Relaxed point defects in AgAu2In3O6 (C2/m)

Each is one defect in a periodic cell, named by the atoms that it adds and removes. Nearby atoms may have rearranged, and its site needn't be the most stable one. Unless it was free, the lattice is the bulk crystal's, which may come from another functional.

O in place of one In atom (Ag6Au12In17O37, charge -1, atomic moments summing to 1.8 μB), loosely relaxed in r2SCAN+rVV10:
72
Lattice="0 -9.8649 0 6.637 -4.9325 6.2437 -3.7685 0 12.4701" pbc="T T T"
O 0.101 -9.872 2.075
O 0.004 -6.61 2.099
O 0.003 -3.27 2.099
O 1.411 -9.833 2.534
In -0.924 -4.938 3.098
In 1.89 -6.633 3.192
In 1.889 -3.23 3.195
In -0.916 -8.165 3.265
In -0.917 -1.709 3.268
O 3.923 -9.867 4.212
O 3.836 -6.558 4.201
O 0.951 -4.931 4.235
O 3.838 -3.308 4.201
O 0.867 -8.088 4.335
O 0.866 -1.771 4.328
Au 3.906 -13.167 6.228
Ag 6.612 -11.534 6.242
Ag -1.858 -9.87 6.239
Au 3.897 -9.867 6.194
Ag 6.612 -8.203 6.244
Au 3.902 -6.562 6.229
Au 0.877 -8.156 6.309
Au 0.922 -4.939 6.264
Au 0.879 -1.701 6.304
O 3.807 -9.871 8.235
O 3.883 -13.166 8.268
O 0.946 -11.519 8.339
O -1.857 -9.871 8.332
O 0.945 -8.218 8.344
O 3.882 -6.576 8.271
O 0.959 -4.939 8.313
O -1.851 -3.315 8.35
O -1.848 -6.56 8.351
In 2.873 -11.507 9.303
In 2.872 -8.232 9.304
In 2.896 -4.936 9.298
In -0.003 -9.868 9.409
In 0.007 -6.572 9.415
In 0.008 -3.298 9.408
O 4.689 -11.456 10.412
O 1.924 -9.869 10.401
O 4.687 -8.281 10.412
O -0.944 -8.22 10.45
O 1.957 -6.567 10.397
O 4.766 -4.934 10.374
O 1.955 -3.303 10.394
O -0.943 -1.651 10.449
O -0.923 -4.932 10.496
Au 1.972 -13.152 12.439
Au 1.963 -9.866 12.439
Au 1.976 -6.574 12.441
Ag 4.742 -11.454 12.505
Ag 4.729 -8.289 12.505
Au -0.935 -8.127 12.473
Au -0.981 -4.931 12.538
Au -0.939 -1.748 12.475
O -0.871 -11.697 14.448
O -0.867 -8.032 14.444
O 1.916 -13.147 14.467
O 1.94 -9.869 14.46
O 1.915 -6.593 14.469
O -0.983 -4.934 14.573
In 0.958 -4.935 15.52
In 3.796 -13.146 15.576
In 0.913 -11.469 15.565
In 3.789 -9.868 15.629
In 0.915 -8.266 15.568
In 3.795 -6.591 15.578
O 2.838 -11.528 16.612
O 2.837 -8.205 16.615
O 2.837 -4.934 16.584
Ag 2.836 -4.946 18.674

O in place of one In atom (Ag6Au12In17O37, charge -3), loosely relaxed in r2SCAN+rVV10:
72
Lattice="0 -9.8649 0 6.637 -4.9325 6.2437 -3.7685 0 12.4701" pbc="T T T"
O 0.037 -6.599 2.089
O 0.029 -3.286 2.089
O 0.524 -9.943 2.532
In -0.878 -4.942 3.117
In -0.813 -8.249 3.195
In 1.914 -6.653 3.192
In 1.91 -3.202 3.188
In -0.833 -1.637 3.202
O 3.872 -6.543 4.202
O 0.999 -4.934 4.233
O 3.867 -3.316 4.202
O 4.01 -9.863 4.265
O 0.875 -7.98 4.42
O 0.848 -1.923 4.443
Au 3.844 -13.129 6.239
Ag -1.76 -9.877 6.22
Au 3.951 -9.868 6.246
Au 3.858 -6.593 6.238
Ag -1.787 -6.527 6.241
Ag -1.802 -3.349 6.241
Au 0.952 -4.938 6.269
Au 0.896 -8.115 6.377
Au 0.889 -1.778 6.394
O 5.929 -4.873 7.872
O 3.802 -13.108 8.278
O -1.783 -9.869 8.306
O 3.831 -9.874 8.283
O 3.823 -6.626 8.279
O -1.806 -6.537 8.339
O 0.967 -4.936 8.333
O -1.807 -3.33 8.342
O 0.969 -11.501 8.423
O 0.965 -8.233 8.411
In 2.908 -8.231 9.345
In 2.932 -4.933 9.276
In -2.802 -1.666 9.272
In 2.912 -11.509 9.361
In 0.035 -6.572 9.44
In -2.828 -4.933 9.395
In 0.034 -3.295 9.442
In 0.019 -9.867 9.47
O 4.755 -11.497 10.401
O 1.958 -9.865 10.446
O 4.744 -8.249 10.399
O 1.968 -6.554 10.414
O 4.742 -4.931 10.389
O 1.963 -3.318 10.42
O -0.951 -8.213 10.463
O -0.916 -4.933 10.503
O -0.951 -1.652 10.469
Au 1.98 -13.156 12.446
Au 1.984 -6.577 12.443
Au 2.005 -9.867 12.473
Au -0.943 -8.15 12.507
Ag -3.762 -6.636 12.461
Au -0.975 -4.933 12.545
Au -0.946 -1.719 12.514
O 1.933 -13.131 14.46
O -0.83 -11.673 14.488
O 1.972 -9.867 14.484
O -0.831 -8.046 14.481
O 1.934 -6.599 14.46
O -0.966 -4.929 14.573
In 3.835 -13.132 15.505
In 0.968 -4.93 15.5
In 0.926 -11.468 15.583
In 0.923 -8.263 15.576
O 2.9 -4.929 16.435
O 2.876 -11.541 16.593
O 2.871 -8.187 16.594
Ag 2.737 -4.895 18.445
Ag 2.863 -8.172 18.705

O in place of one In atom (Ag6Au12In17O37, charge -2, atomic moments summing to 0.9 μB), loosely relaxed in r2SCAN+rVV10:
72
Lattice="0 -9.8649 0 6.637 -4.9325 6.2437 -3.7685 0 12.4701" pbc="T T T"
Ag 0.006 -6.593 0.011
Ag 0.008 -3.272 0.01
O -0.28 -9.871 1.992
O 1.125 -9.861 2.109
O 0 -6.605 2.103
O 0.001 -3.27 2.102
In -0.901 -4.935 3.111
In 1.901 -6.673 3.177
In 1.9 -3.196 3.179
In -0.926 -8.171 3.264
In -0.926 -1.701 3.264
O 4.008 -9.866 4.242
O 3.85 -6.551 4.223
O 0.976 -4.933 4.229
O 3.851 -3.313 4.223
O 0.857 -8.104 4.323
O 0.854 -1.765 4.323
Au 3.867 -13.15 6.244
Au 3.932 -9.867 6.221
Au 3.864 -6.582 6.245
Ag 6.367 -4.931 6.157
Ag -1.856 -9.87 6.251
Au 0.869 -8.172 6.304
Ag -1.883 -6.525 6.266
Au 0.927 -4.938 6.26
Ag -1.886 -3.345 6.266
Au 0.868 -1.705 6.304
O 3.835 -13.146 8.283
O 0.952 -11.511 8.344
O -1.837 -9.87 8.338
O 3.808 -9.87 8.257
O 0.952 -8.226 8.345
O 3.833 -6.593 8.283
O 0.958 -4.937 8.316
O -1.832 -6.562 8.356
O -1.833 -3.312 8.356
In 2.87 -11.499 9.318
In -2.822 -8.219 9.342
In 2.87 -8.238 9.318
In 2.887 -4.935 9.307
In -2.821 -1.649 9.344
In 0.005 -9.868 9.418
In 0.016 -6.576 9.42
In -2.825 -4.935 9.399
In 0.017 -3.295 9.418
O 4.689 -11.45 10.418
O 1.923 -9.867 10.419
O 4.689 -8.282 10.418
O 1.951 -6.571 10.41
O 4.731 -4.933 10.4
O 1.951 -3.297 10.409
O -0.935 -8.227 10.451
O -0.907 -4.933 10.503
O -0.932 -1.642 10.453
Au 1.986 -13.159 12.453
Au 1.98 -9.867 12.457
Au -0.888 -8.111 12.48
Au 1.984 -6.57 12.454
Au -0.979 -4.936 12.55
Au -0.883 -1.766 12.482
O -0.739 -11.793 14.446
O -0.732 -7.932 14.44
O 1.964 -13.165 14.478
O 1.982 -9.87 14.477
O 1.964 -6.572 14.48
O -0.986 -4.935 14.585
In 0.952 -4.934 15.51
In 0.951 -11.476 15.585
In 0.951 -8.257 15.585
O 2.874 -11.532 16.627
O 2.874 -8.197 16.627
O 2.845 -4.931 16.576

Ag in place of one O atom (Ag7Au12In18O35, charge +1), loosely relaxed in r2SCAN+rVV10:
72
Lattice="0 -9.8649 0 6.637 -4.9325 6.2437 -3.7685 0 12.4701" pbc="T T T"
Ag -0.01 -9.844 0.032
O 0.002 -9.867 2.117
O 0.007 -6.599 2.071
O 0.017 -3.304 2.095
In 1.859 -9.875 3.194
In 1.86 -6.6 3.154
In 1.844 -3.316 3.236
O 3.851 -9.895 4.095
O 3.793 -6.632 4.186
O 3.809 -3.223 4.162
O 0.939 -8.226 4.264
O 0.929 -4.978 4.261
O 0.932 -1.634 4.288
Au 3.835 -13.09 6.209
Ag 6.509 -11.509 6.192
Ag -1.842 -9.866 6.246
Au 3.851 -9.874 6.169
Ag 6.564 -8.223 6.225
Au 3.809 -6.648 6.228
Ag -1.211 -3.193 6.188
Au 1.006 -11.427 6.315
Au 0.93 -8.23 6.302
Ag -1.86 -6.512 6.254
Au 0.964 -5.019 6.289
O 3.786 -13.128 8.247
O 3.77 -9.865 8.226
O 0.949 -11.501 8.347
O -1.842 -9.864 8.349
O 0.952 -8.23 8.342
O 3.771 -6.629 8.26
O 0.939 -4.942 8.322
O -1.816 -3.264 8.344
O -1.858 -6.562 8.353
In 5.676 -9.88 9.321
In 5.679 -6.59 9.35
In 2.882 -4.942 9.285
In 5.677 -13.153 9.378
In 2.858 -11.484 9.38
In 0.008 -9.864 9.449
In 2.847 -8.263 9.421
In 0.016 -6.59 9.404
In 0.035 -3.286 9.438
In -2.749 -4.953 9.469
O 4.733 -11.497 10.407
O 4.746 -8.24 10.396
O 1.92 -6.547 10.435
O 4.718 -4.943 10.391
O 1.947 -3.319 10.42
O 1.88 -9.899 10.511
O -0.967 -8.203 10.481
O -0.893 -4.934 10.529
O -0.977 -1.674 10.502
Au 1.962 -3.403 12.447
Au -1.012 -8.225 12.502
Au 1.883 -6.416 12.455
Au -1.196 -1.751 12.517
Au -0.97 -4.945 12.566
Au 1.28 -10.527 12.77
Ag 3.003 -8.794 13.241
O 1.921 -13.275 14.472
O -1.123 -11.567 14.542
O -0.973 -8.244 14.535
O 1.89 -6.52 14.492
O -0.959 -4.944 14.597
In 0.935 -11.521 15.34
In 0.95 -8.224 15.494
In 3.793 -13.157 15.595
In 3.804 -6.55 15.602
In 0.943 -4.934 15.671
O 2.751 -11.477 16.521
O 2.809 -8.252 16.56
O 2.845 -4.932 16.658

Ag in place of one O atom (Ag7Au12In18O35, charge -1), loosely relaxed in r2SCAN+rVV10:
72
Lattice="0 -9.8649 0 6.637 -4.9325 6.2437 -3.7685 0 12.4701" pbc="T T T"
O 0.023 -6.563 2.049
O 0.021 -3.303 2.049
O 0.015 -9.862 2.089
In 1.846 -9.862 3.217
In 1.848 -6.558 3.204
In 1.845 -3.306 3.206
O 3.767 -9.86 4.211
O 3.811 -6.599 4.176
O 3.808 -3.268 4.181
O 0.921 -8.209 4.285
O 0.928 -4.93 4.281
O 0.922 -1.644 4.289
Au 3.826 -13.122 6.225
Au 3.807 -9.858 6.245
Ag -1.564 -6.856 6.224
Au 3.824 -6.603 6.218
Ag 6.586 -4.923 6.245
Ag -1.495 -2.993 6.228
Au 0.974 -11.464 6.33
Ag -1.822 -9.861 6.256
Au 0.956 -8.254 6.328
Au 0.926 -4.938 6.32
O 3.767 -13.135 8.259
O 3.781 -9.871 8.277
O -1.74 -6.707 8.33
O 3.769 -6.596 8.252
O -1.731 -3.159 8.336
O 0.963 -11.502 8.372
O -1.83 -9.868 8.368
O 0.953 -8.234 8.371
O 0.948 -4.936 8.358
In 5.688 -13.145 9.321
In 5.684 -9.862 9.337
In 5.689 -6.581 9.319
In 2.879 -4.934 9.335
In 2.864 -11.484 9.419
In -2.829 -8.223 9.361
In 2.863 -8.244 9.404
In 0.024 -9.869 9.483
In 0.022 -6.582 9.472
In 0.026 -3.288 9.473
O 4.777 -11.523 10.381
O 4.773 -8.198 10.38
O 4.744 -4.929 10.39
O 1.929 -9.858 10.506
O -0.97 -8.215 10.53
O 1.94 -6.562 10.457
O -1.011 -4.935 10.451
O 1.942 -3.305 10.458
O -0.972 -1.656 10.53
Au 1.953 -13.169 12.484
Au -1.127 -8.101 12.533
Au 1.954 -6.574 12.487
Au -1.044 -4.94 12.494
Au -1.156 -1.78 12.531
Au 3.198 -9.809 12.576
Ag 0.776 -9.906 13.267
O 1.907 -13.178 14.504
O 1.904 -6.563 14.509
O -0.966 -4.934 14.549
O -1.077 -11.555 14.569
O -1.059 -8.176 14.568
In 3.845 -9.865 15.27
In 0.95 -11.488 15.547
In 0.952 -8.249 15.533
In 3.808 -6.579 15.602
In 0.954 -4.935 15.578
O 2.859 -11.419 16.503
O 2.854 -8.316 16.503
O 2.833 -4.933 16.628
Ag 2.838 -11.4 18.636
Ag 2.84 -8.317 18.635

Ag in place of one In atom (Ag7Au12In17O36, charge -2), relaxed in r2SCAN+rVV10:
72
Lattice="0 -9.8649 0 6.637 -4.9325 6.2437 -3.7685 0 12.4701" pbc="T T T"
O -0.176 -9.872 2.02
O 0.007 -6.569 2.073
O 0.007 -3.309 2.07
In -0.925 -8.24 3.108
In -0.933 -4.936 3.112
In -0.926 -1.634 3.109
Ag 1.889 -9.867 3.208
In 1.877 -6.611 3.169
In 1.876 -3.26 3.169
O 4.041 -9.866 4.221
O 3.83 -6.563 4.188
O 0.953 -4.936 4.236
O 3.829 -3.303 4.187
O 0.813 -8.036 4.321
O 0.802 -1.85 4.326
Au 3.835 -13.151 6.215
Ag -1.87 -9.866 6.236
Au 3.941 -9.862 6.218
Ag -1.871 -6.573 6.222
Au 3.841 -6.566 6.214
Ag 6.612 -4.934 6.221
Ag -1.874 -3.297 6.221
Au 0.848 -8.138 6.307
Au 0.908 -4.936 6.268
Au 0.842 -1.732 6.311
O 3.768 -13.148 8.245
O 3.786 -9.871 8.245
O 3.768 -6.592 8.244
O 0.937 -11.509 8.345
O -1.847 -9.869 8.33
O 0.934 -8.227 8.344
O -1.849 -6.574 8.326
O 0.935 -4.937 8.318
O -1.851 -3.301 8.325
In 2.868 -11.51 9.314
In 2.866 -8.227 9.312
In 2.872 -4.937 9.312
In -0.001 -9.867 9.411
In -0.003 -6.576 9.407
In -0.004 -3.295 9.405
O 4.707 -11.503 10.368
O 1.922 -9.867 10.403
O 4.704 -8.231 10.367
O 1.919 -6.576 10.407
O 4.693 -4.933 10.4
O 1.919 -3.295 10.405
O -0.945 -8.225 10.454
O -0.938 -4.933 10.483
O -0.942 -1.644 10.455
Au 1.969 -13.16 12.442
Au 1.983 -9.864 12.435
Au 1.971 -6.562 12.443
Au -0.927 -8.142 12.486
Au -0.971 -4.933 12.526
Au -0.924 -1.735 12.488
O 1.938 -13.172 14.469
O -0.842 -11.696 14.48
O 1.947 -9.871 14.453
O -0.83 -8.024 14.474
O 1.942 -6.564 14.471
O -0.959 -4.934 14.563
In 0.964 -11.505 15.548
In 0.965 -8.23 15.547
In 0.966 -4.935 15.549
In 3.808 -13.157 15.581
In 3.803 -9.868 15.597
In 3.81 -6.576 15.583
O 2.863 -11.525 16.596
O 2.864 -8.204 16.595
O 2.85 -4.931 16.601
Ag 2.864 -11.516 18.697
Ag 2.865 -8.218 18.695

Ag in place of one In atom (Ag7Au12In17O36, charge -1, atomic moments summing to 1 μB), loosely relaxed in r2SCAN+rVV10:
72
Lattice="0 -9.8649 0 6.637 -4.9325 6.2437 -3.7685 0 12.4701" pbc="T T T"
Ag 0.002 -9.867 0.024
O 0.018 -9.88 2.11
O 0.014 -6.579 2.083
O 0.012 -3.307 2.083
In -0.918 -8.231 3.13
In -0.94 -4.939 3.11
In -0.924 -1.654 3.141
Ag 1.892 -9.868 3.179
In 1.891 -6.591 3.154
In 1.875 -3.277 3.182
O 3.841 -9.855 4.159
O 3.831 -6.562 4.179
O 0.947 -4.951 4.238
O 3.828 -3.291 4.178
O 0.901 -8.124 4.281
O 0.847 -1.811 4.322
Au 3.854 -13.159 6.209
Ag 6.611 -11.509 6.233
Ag -1.87 -9.871 6.239
Au 3.83 -9.869 6.179
Ag 6.614 -8.23 6.233
Ag -1.882 -6.576 6.23
Au 3.854 -6.571 6.209
Au 0.888 -8.189 6.282
Au 0.907 -4.951 6.269
Au 0.859 -1.729 6.312
O 3.811 -13.161 8.241
O 3.795 -9.874 8.217
O 3.811 -6.579 8.241
O 0.938 -11.515 8.344
O -1.856 -9.868 8.339
O 0.937 -8.222 8.321
O -1.858 -6.573 8.333
O 0.94 -4.934 8.314
O -1.856 -3.293 8.339
In 2.873 -11.515 9.306
In 2.869 -8.226 9.297
In 2.874 -4.937 9.31
In 0.002 -9.866 9.406
In 0.002 -6.574 9.398
In 0 -3.293 9.41
In -2.827 -1.642 9.362
O 4.716 -11.507 10.374
O 1.933 -9.866 10.395
O 4.702 -8.244 10.374
O 1.931 -6.578 10.397
O 4.717 -4.933 10.386
O 1.933 -3.295 10.401
O -0.937 -8.216 10.451
O -0.939 -4.933 10.481
O -0.936 -1.645 10.474
Au 1.961 -13.159 12.439
Au 1.958 -9.866 12.43
Au 1.971 -6.568 12.436
Ag 4.75 -8.234 12.476
Au -0.94 -8.146 12.48
Au -0.978 -4.925 12.52
Au -0.966 -1.694 12.507
O 1.93 -13.16 14.469
O -0.911 -11.609 14.513
O 1.927 -9.867 14.458
O -0.861 -8.057 14.473
O 1.945 -6.557 14.467
O -0.946 -4.917 14.557
In 0.96 -11.504 15.532
In 0.965 -8.215 15.522
In 0.98 -4.929 15.55
In 3.805 -13.151 15.596
In 3.802 -9.864 15.595
O 2.831 -11.506 16.602
O 2.831 -8.218 16.602
O 2.846 -4.926 16.628

Au in place of one O atom (Ag6Au13In18O35, charge +1), loosely relaxed in r2SCAN+rVV10:
72
Lattice="0 -9.8649 0 6.637 -4.9325 6.2437 -3.7685 0 12.4701" pbc="T T T"
Ag 0.021 -9.83 0.046
O 0.02 -9.87 2.126
O 0.016 -6.6 2.055
O 0.013 -3.302 2.091
In 1.87 -9.868 3.218
In 1.857 -6.587 3.156
In 1.842 -3.309 3.226
O 3.882 -9.891 4.066
O 3.782 -6.604 4.206
O 3.805 -3.193 4.156
O 0.943 -8.216 4.269
O 0.923 -4.963 4.261
O 0.927 -1.642 4.288
Au 3.881 -9.877 6.148
Au 3.839 -13.076 6.199
Ag 6.531 -11.493 6.165
Ag -1.814 -9.845 6.242
Ag 6.578 -8.228 6.224
Ag -1.822 -6.561 6.24
Au 3.81 -6.649 6.243
Ag -1.472 -3.246 6.233
Au 0.941 -11.498 6.314
Au 0.938 -8.221 6.306
Au 0.931 -4.979 6.292
O 3.796 -13.146 8.231
O 3.788 -9.865 8.205
O 0.942 -11.525 8.344
O -1.834 -9.85 8.346
O 0.964 -8.223 8.346
O -1.832 -6.571 8.344
O 3.784 -6.644 8.271
O 0.94 -4.94 8.328
O -1.774 -3.231 8.358
In 2.87 -11.501 9.336
In 5.683 -9.885 9.317
In 2.889 -4.957 9.271
In 5.687 -13.156 9.366
In 0.016 -9.865 9.432
In 2.858 -8.274 9.423
In -2.827 -8.211 9.357
In 0.024 -6.589 9.418
In 5.688 -6.59 9.361
In -2.742 -4.928 9.405
In -2.825 -1.6 9.361
In 0.046 -3.288 9.465
O 4.735 -11.508 10.388
O 4.758 -8.247 10.408
O 4.722 -4.94 10.386
O 1.969 -3.344 10.424
O 1.898 -9.928 10.461
O -0.952 -8.207 10.494
O 1.934 -6.554 10.451
O -0.907 -4.936 10.531
O -0.974 -1.659 10.51
Au 1.992 -3.503 12.446
Au -1.007 -8.217 12.515
Au 1.909 -6.384 12.476
Au -1.214 -1.726 12.519
Au 1.335 -10.763 12.634
Au -0.974 -4.945 12.569
Au 2.68 -8.832 13.367
O 1.94 -13.298 14.47
O -1.119 -11.547 14.542
O -0.963 -8.233 14.55
O 1.895 -6.436 14.519
O -0.952 -4.934 14.603
In 0.943 -11.526 15.303
In 0.956 -8.172 15.529
In 0.945 -4.905 15.714
O 2.752 -11.449 16.481
O 2.829 -8.23 16.567
O 2.86 -4.907 16.678

Au in place of one O atom (Ag6Au13In18O35, charge -1), loosely relaxed in r2SCAN+rVV10:
72
Lattice="0 -9.8649 0 6.637 -4.9325 6.2437 -3.7685 0 12.4701" pbc="T T T"
O 0.011 -6.561 2.036
O 0.009 -3.302 2.038
O 0.012 -9.861 2.085
In 1.848 -9.862 3.205
In 1.828 -6.549 3.205
In 1.823 -3.312 3.211
O 3.776 -9.863 4.194
O 3.79 -6.584 4.185
O 3.785 -3.289 4.193
O 0.919 -8.216 4.283
O 0.905 -4.931 4.283
O 0.917 -1.636 4.288
Au 3.813 -13.14 6.231
Au 3.813 -9.859 6.228
Ag -1.496 -6.88 6.218
Au 3.816 -6.594 6.223
Ag 6.595 -4.929 6.245
Ag -1.476 -2.981 6.222
Au 0.971 -11.462 6.327
Ag -1.824 -9.861 6.258
Au 0.973 -8.266 6.323
Au 0.916 -4.938 6.326
O 3.761 -13.144 8.259
O 3.772 -9.87 8.256
O -1.744 -6.716 8.333
O 3.763 -6.588 8.253
O -1.738 -3.158 8.334
O 0.955 -11.51 8.366
O -1.835 -9.869 8.37
O 0.949 -8.233 8.364
O 0.94 -4.938 8.365
In 5.685 -13.146 9.316
In 5.669 -9.861 9.322
In 5.686 -6.577 9.314
In 2.871 -4.934 9.347
In 2.859 -11.489 9.403
In 2.86 -8.241 9.395
In -2.83 -1.648 9.363
In 0.025 -9.87 9.481
In 0.016 -6.586 9.481
In 0.018 -3.29 9.483
O 4.773 -11.523 10.369
O 4.771 -8.193 10.37
O 4.743 -4.928 10.391
O 1.937 -9.859 10.48
O -0.966 -8.227 10.54
O 1.935 -6.566 10.461
O -1.021 -4.939 10.455
O 1.938 -3.302 10.463
O -0.967 -1.649 10.537
Au 1.95 -13.175 12.49
Au 3.288 -9.851 12.484
Au -1.082 -8.14 12.549
Au 1.949 -6.567 12.49
Au -1.054 -4.944 12.498
Au -1.102 -1.731 12.545
Au 0.938 -9.896 13.415
O 1.902 -13.19 14.511
O 1.901 -6.552 14.513
O -1.101 -11.573 14.587
O -1.086 -8.156 14.586
O -0.976 -4.932 14.553
In 3.847 -9.869 15.238
In 0.927 -8.219 15.541
In 3.805 -13.157 15.612
In 0.922 -11.525 15.561
In 0.945 -4.936 15.579
O 2.841 -11.407 16.478
O 2.839 -8.33 16.48
O 2.827 -4.937 16.633
Ag 2.841 -11.385 18.62
Ag 2.872 -8.309 18.619

Au in place of one In atom (Ag6Au13In17O36, charge -2), loosely relaxed in r2SCAN+rVV10:
72
Lattice="0 -9.8649 0 6.637 -4.9325 6.2437 -3.7685 0 12.4701" pbc="T T T"
O -0.019 -9.886 2.131
O -0.002 -6.586 2.059
O -0.002 -3.305 2.058
In -0.92 -8.231 3.142
In -0.931 -1.658 3.148
Au 1.896 -9.868 3.192
In 1.882 -6.602 3.159
In 1.873 -3.268 3.181
O 3.882 -9.849 4.139
O 3.842 -6.567 4.203
O 0.944 -4.959 4.225
O 3.839 -3.286 4.202
O 0.808 -7.998 4.35
O 0.712 -2.013 4.399
Au 3.856 -13.158 6.223
Ag 6.606 -11.517 6.22
Ag -1.868 -9.871 6.234
Au 3.82 -9.861 6.166
Ag 6.61 -8.222 6.221
Au 3.855 -6.571 6.223
Au 0.822 -8.092 6.33
Au 0.902 -4.954 6.257
Au 0.81 -1.804 6.353
O 3.773 -9.875 8.203
O 3.803 -13.165 8.251
O -1.848 -9.865 8.326
O -1.86 -6.565 8.329
O 3.799 -6.582 8.252
O 0.937 -4.937 8.311
O -1.854 -3.3 8.33
O 0.945 -11.508 8.365
O 0.934 -8.219 8.355
In 2.871 -11.512 9.308
In 5.701 -9.87 9.335
In 2.86 -8.231 9.303
In 2.868 -4.938 9.312
In -2.824 -1.636 9.348
In -0.001 -9.866 9.405
In -0.005 -6.567 9.402
In 0 -3.299 9.406
O 4.699 -11.489 10.365
O 1.921 -9.87 10.405
O 4.674 -8.265 10.365
O -0.955 -8.224 10.427
O 1.921 -6.573 10.407
O 4.7 -4.935 10.392
O 1.926 -3.299 10.406
O -0.942 -1.645 10.44
O -0.941 -4.93 10.486
Au 1.972 -13.169 12.442
Au 1.969 -9.865 12.434
Au -0.896 -8.073 12.439
Au 1.984 -6.548 12.444
Ag 4.745 -11.492 12.466
Ag -3.609 -9.877 12.51
Ag 4.737 -8.261 12.465
Au -0.962 -4.918 12.535
Au -0.903 -1.78 12.461
O -0.829 -11.75 14.445
O -0.741 -7.85 14.394
O 1.945 -13.18 14.471
O 1.935 -9.868 14.455
O 1.974 -6.533 14.471
O -0.949 -4.911 14.574
In 0.957 -11.51 15.521
In 0.968 -8.209 15.513
In 3.801 -13.153 15.582
In 3.801 -9.862 15.596
In 0.971 -4.933 15.574
O 2.833 -11.504 16.594
O 2.838 -8.212 16.593
O 2.862 -4.923 16.639

Au in place of one In atom (Ag6Au13In17O36, charge -1, atomic moments summing to 1 μB), loosely relaxed in r2SCAN+rVV10:
72
Lattice="0 -9.8649 0 6.637 -4.9325 6.2437 -3.7685 0 12.4701" pbc="T T T"
O -0.005 -9.909 2.121
O 0.009 -6.6 2.075
O 0.007 -3.322 2.078
In -0.925 -8.25 3.119
In 1.898 -6.59 3.127
In -0.947 -1.674 3.148
Au 1.893 -9.87 3.18
In 1.859 -3.28 3.213
O 3.862 -9.827 4.15
O 3.835 -6.548 4.183
O 0.942 -4.999 4.234
O 3.825 -3.272 4.185
O 0.921 -8.157 4.253
O 0.72 -1.982 4.397
Au 3.849 -13.151 6.214
Au 3.853 -9.859 6.174
Ag 6.616 -8.225 6.234
Au 3.854 -6.562 6.209
Ag -1.875 -0.015 6.237
Au 0.905 -8.214 6.263
Au 0.896 -4.983 6.266
Au 0.806 -1.794 6.363
O 3.8 -13.169 8.244
O 3.782 -9.893 8.211
O 3.798 -6.591 8.24
O -1.85 -9.866 8.334
O 0.934 -8.231 8.303
O -1.863 -6.563 8.323
O 0.937 -4.933 8.312
O -1.851 -3.286 8.345
O 0.938 -11.518 8.38
In 2.876 -11.521 9.321
In 5.693 -9.884 9.343
In 2.857 -8.24 9.289
In 2.869 -4.948 9.309
In -0.002 -9.867 9.406
In 0.002 -6.572 9.378
In -0.005 -3.297 9.431
In -2.821 -1.63 9.366
O 4.725 -11.525 10.371
O 1.922 -9.872 10.4
O 4.672 -8.276 10.369
O -0.946 -8.216 10.414
O 1.921 -6.589 10.393
O 4.706 -4.939 10.389
O 1.933 -3.306 10.408
O -0.937 -4.938 10.487
O -0.941 -1.638 10.495
Au 1.964 -13.154 12.442
Au 1.972 -9.859 12.432
Au -0.894 -8.08 12.43
Au 1.993 -6.547 12.433
Ag 4.754 -11.5 12.468
Ag -3.69 -9.865 12.497
Ag 4.729 -8.253 12.475
Au -0.967 -4.891 12.527
Au -0.979 -1.664 12.529
O -0.748 -7.883 14.396
O 1.916 -13.143 14.47
O -0.929 -11.583 14.545
O 1.932 -9.863 14.458
O 1.975 -6.524 14.465
O -0.946 -4.87 14.565
In 0.964 -11.491 15.545
In 0.985 -8.193 15.512
In 3.798 -13.147 15.573
In 3.807 -9.854 15.598
In 0.981 -4.918 15.562
O 2.841 -11.498 16.599
O 2.838 -8.207 16.604
O 2.853 -4.908 16.63
Ag 2.854 -11.522 18.698

In in place of one O atom (Ag6Au12In19O35, charge +1), relaxed in r2SCAN+rVV10:
72
Lattice="0 -9.8649 0 6.637 -4.9325 6.2437 -3.7685 0 12.4701" pbc="T T T"
Ag 0.012 -9.861 0.049
O 0.079 -6.673 2.005
O 0.079 -3.188 2.007
O 0.027 -9.872 2.143
In 1.894 -9.866 3.163
In -0.899 -8.21 3.161
In 1.895 -6.561 3.17
In 1.89 -3.306 3.183
In -0.903 -1.66 3.172
O 0.828 -4.938 4.088
O 3.807 -9.859 4.162
O 3.787 -6.57 4.237
O 3.783 -3.292 4.245
O 0.973 -8.207 4.272
O 0.973 -1.658 4.282
In -0.701 -5.051 5.628
Au 3.771 -9.856 6.178
Au 0.954 -11.513 6.312
Ag -1.761 -9.93 6.307
Au 0.947 -8.218 6.303
Au 3.807 -6.562 6.279
Au 3.786 -3.293 6.29
Au 1.233 -4.865 7.415
O 3.735 -9.865 8.199
O 3.86 -13.11 8.333
O 0.972 -11.461 8.347
O 0.971 -8.247 8.339
O 3.864 -6.609 8.316
O -1.875 -3.252 8.345
O -1.847 -9.862 8.38
O -1.864 -6.595 8.354
In 5.73 -9.859 8.891
In 0.019 -6.567 9.336
In -2.812 -4.926 9.338
In 0.009 -3.265 9.35
In 2.893 -11.495 9.382
In -2.823 -8.219 9.4
In 2.894 -8.219 9.361
In -2.828 -1.629 9.398
In 0.014 -9.852 9.465
In 2.932 -4.925 9.452
O 4.844 -11.381 10.374
O 4.827 -8.341 10.364
O 1.906 -6.57 10.447
O -0.886 -4.919 10.438
O 1.961 -9.852 10.451
O -0.906 -8.187 10.492
O 4.781 -4.934 10.472
O 1.902 -3.273 10.461
O -0.913 -1.65 10.499
Ag -3.694 -6.696 12.413
Ag -3.688 -3.164 12.413
Ag 4.256 -12.072 12.525
Au 1.957 -9.861 12.482
Au -0.941 -8.202 12.523
Ag 4.249 -7.865 12.494
Au 1.835 -6.516 12.486
Au -0.9 -4.929 12.491
Au 1.799 -3.328 12.494
Au -0.94 -1.652 12.53
O 1.88 -13.176 14.524
O 1.908 -9.868 14.5
O 1.888 -6.547 14.518
O -0.914 -4.93 14.541
O -0.939 -11.523 14.569
O -0.937 -8.212 14.562
In 0.969 -11.517 15.586
In 0.973 -8.209 15.573
In 0.968 -4.93 15.639
O 2.841 -11.494 16.604
O 2.84 -8.219 16.602
O 2.85 -4.921 16.668
